Relaxed structures: Y2Co2Zn

In Y2Co2Zn, one Co atom in 12 was replaced by Cu or Pt. All runs used one cell of 30 atoms, in which the atoms and the lattice relaxed.

Y2Co2Zn (Immm), relaxed in r2SCAN+rVV10:
{"group": "Immm", "cell": {"a": 4.086, "b": 5.377, "c": 8.122}, "sites": [["Co", "4g", 0, 0.2933, 0], ["Y", "4i", 0, 0, 0.2897], ["Zn", "2b", 0, 0.5, 0.5]]}

Cu substituting for Co in Y2Co2Zn (Immm), 1 in 12, spin-polarized, relaxed in r2SCAN (doubtful):
30
Lattice="8.3236 -0.0024 0 0 0 8.2164 -2.0785 -8.0673 4.1082" pbc="T T T"
Y 2.088 -2.677 1.7
Y 6.236 -2.687 1.692
Y 0 -0.033 2.457
Cu 6.247 -6.641 4.108
Co 2.082 -6.525 4.108
Co 2.079 -4.257 4.108
Co 6.246 -4.164 4.108
Zn -0.003 -2.7 4.108
Zn 4.168 -2.69 4.108
Co 6.256 -1.151 4.108
Co 2.072 -1.141 4.108
Y 0.023 -5.355 5.822
Y 4.141 -5.364 5.816
Y 0 -0.033 5.759
Y 2.084 -8.063 6.519
Y 2.088 -2.677 6.517
Y 6.236 -2.687 6.525
Co -0.014 -6.912 8.216
Co 4.177 -6.921 8.216
Zn 2.078 -5.371 8.216
Zn 6.247 -5.378 8.216
Co 0.006 -3.79 8.216
Co 4.158 -3.845 8.216
Co 4.161 -1.564 8.216
Co 0.001 -1.494 8.216
Zn 2.116 -0.035 8.216
Zn 6.209 -0.039 8.216
Y 2.084 -8.063 9.914
Y 0.023 -5.355 10.611
Y 4.141 -5.364 10.616

Cu substituting for Co in Y2Co2Zn (Immm), 1 in 12, spin-polarized, relaxed in PBEsol (doubtful: it relaxed to a cell whose proportions differ from the given one's by over 8%):
30
Lattice="8.1268 -0.0001 0 0 0 8.1053 -2.0316 -8.0288 4.0527" pbc="T T T"
Y 2.036 -2.663 1.692
Y 6.09 -2.677 1.694
Y -0.002 -0.034 2.409
Cu 6.097 -6.599 4.053
Co 2.031 -6.492 4.053
Co 2.035 -4.22 4.053
Co 6.091 -4.177 4.053
Zn 0.013 -2.69 4.053
Zn 4.05 -2.675 4.053
Co 6.103 -1.161 4.053
Co 2.022 -1.11 4.053
Y 4.05 -5.332 5.749
Y -0.002 -0.034 5.696
Y 0.013 -5.323 5.75
Y 2.034 -8.018 6.415
Y 2.036 -2.663 6.413
Y 6.09 -2.677 6.411
Co -0.005 -6.881 8.105
Co 4.071 -6.915 8.105
Zn 6.098 -5.354 8.105
Zn 2.028 -5.344 8.105
Co 0.003 -3.752 8.105
Co 4.061 -3.818 8.105
Co 4.064 -1.575 8.105
Co 0 -1.484 8.105
Zn 2.081 -0.03 8.105
Zn 6.047 -0.033 8.105
Y 2.034 -8.018 9.796
Y 0.013 -5.323 10.46
Y 4.05 -5.332 10.462

Pt substituting for Co in Y2Co2Zn (Immm), 1 in 12, spin-polarized, relaxed in r2SCAN:
30
Lattice="8.4028 -0.0023 0 0 0 8.2799 -2.0984 -7.9975 4.1399" pbc="T T T"
Y 6.303 -2.684 1.634
Y 2.1 -2.657 1.702
Y 4.2 -0.022 2.435
Y 0.001 -0.01 2.451
Co 2.096 -6.473 4.14
Pt 6.308 -6.389 4.14
Co 2.1 -4.218 4.14
Co 6.308 -3.834 4.14
Zn 4.125 -2.653 4.14
Zn 0.079 -2.647 4.14
Co 6.309 -1.327 4.14
Co 2.1 -1.109 4.14
Y 0.001 -0.01 5.829
Y 4.2 -0.022 5.845
Y 0.049 -5.316 5.872
Y 4.153 -5.334 5.869
Y 2.1 -2.657 6.578
Y 6.303 -2.684 6.646
Co 4.213 -6.993 8.28
Co -0.002 -6.836 8.28
Zn 6.303 -5.355 8.28
Zn 2.102 -5.347 8.28
Co 4.199 -3.853 8.28
Co 0.007 -3.779 8.28
Co 4.198 -1.571 8.28
Co 0 -1.501 8.28
Zn 2.142 -0.037 8.28
Zn 6.259 -0.036 8.28
Y 0.049 -5.316 10.688
Y 4.153 -5.334 10.691

Pt substituting for Co in Y2Co2Zn (Immm), 1 in 12, spin-polarized, relaxed in PBEsol (doubtful: it relaxed to a cell whose proportions differ from the given one's by over 8%):
30
Lattice="8.1302 0.0004 0 0 0 8.1122 -2.0329 -8.0796 4.0561" pbc="T T T"
Y 2.035 -2.69 1.697
Y 6.094 -2.698 1.696
Y -0.004 -0.033 2.4
Y 4.069 0.001 2.367
Pt 6.099 -6.561 4.056
Co 2.031 -6.532 4.056
Co 2.034 -4.259 4.056
Co 6.095 -4.064 4.056
Zn 0.022 -2.687 4.056
Zn 4.043 -2.677 4.056
Co 2.033 -1.115 4.056
Co 6.096 -1.142 4.056
Y -0.004 -0.033 5.712
Y 4.069 0.001 5.745
Y 0.026 -5.368 5.759
Y 4.039 -5.372 5.758
Y 2.035 -2.69 6.416
Y 6.094 -2.698 6.417
Co -0.002 -6.935 8.112
Co 4.068 -6.946 8.112
Zn 2.029 -5.383 8.112
Zn 6.101 -5.389 8.112
Co -0.001 -3.804 8.112
Co 4.065 -3.847 8.112
Co 0 -1.552 8.112
Co 4.067 -1.601 8.112
Zn 2.093 -0.068 8.112
Zn 6.038 -0.066 8.112
Y 0.026 -5.368 10.465
Y 4.039 -5.372 10.466

Pt substituting for Co in Y2Co2Zn (Immm), 1 in 12, spin-polarized, relaxed in r2SCAN+rVV10:
30
Lattice="8.3764 -0.0021 0 0 0 8.245 -2.0921 -7.954 4.1225" pbc="T T T"
Y 6.283 -2.669 1.628
Y 2.094 -2.642 1.696
Y 0.001 -0.012 2.441
Y 4.187 -0.021 2.424
Co 2.09 -6.444 4.123
Pt 6.288 -6.36 4.123
Co 2.094 -4.19 4.123
Co 6.287 -3.818 4.123
Zn 0.077 -2.634 4.123
Zn 4.114 -2.639 4.123
Co 6.288 -1.316 4.123
Co 2.094 -1.107 4.123
Y 0.048 -5.287 5.847
Y 4.141 -5.304 5.845
Y 0.001 -0.012 5.804
Y 4.187 -0.021 5.821
Y 2.094 -2.642 6.549
Y 6.283 -2.669 6.617
Co 4.198 -6.944 8.245
Co -0.003 -6.794 8.245
Zn 2.096 -5.318 8.245
Zn 6.282 -5.326 8.245
Co 0.007 -3.766 8.245
Co 4.185 -3.835 8.245
Co 4.184 -1.556 8.245
Co 0.001 -1.489 8.245
Zn 2.135 -0.036 8.245
Zn 6.24 -0.036 8.245
Y 0.048 -5.287 10.643
Y 4.141 -5.304 10.645
